Relaxed point defects in Sr2Pt8As (Amm2)

Each is one defect in a periodic cell, named by the atoms that it adds and removes. Nearby atoms may have rearranged, and its site needn't be the most stable one. Unless it was free, the lattice is the bulk crystal's, which may come from another functional.

One interstitial H atom (As2HPt16Sr4), relaxed in r2SCAN with the lattice free:
23
Lattice="-0.0007 -0.0025 -5.5276 4.2468 8.9324 -8.2869 17.0306 17.8453 -16.5727" pbc="T T T"
Pt 17.01 21.449 -24.875
Pt 19.162 22.335 -23.509
Sr 17.031 20.038 -22.114
Pt 14.902 17.839 -21.248
Pt 12.772 17.84 -19.36
H 17.387 19.636 -19.421
Pt 14.915 15.817 -19.348
Pt 14.845 19.858 -19.349
As 14.886 17.834 -18.041
Pt 8.507 12.534 -16.577
Sr 12.784 15.652 -16.566
Pt 10.639 13.409 -15.222
Sr 8.521 11.114 -13.807
Pt 12.784 14.219 -13.814
Pt 6.401 8.895 -12.967
Pt 10.636 13.363 -12.458
Pt 6.403 6.877 -11.07
Pt 4.249 8.906 -11.079
Pt 6.428 10.923 -11.063
As 6.42 8.876 -9.755
Sr 4.253 6.721 -8.289
Pt 4.262 5.309 -5.535
Pt 2.136 4.444 -4.168
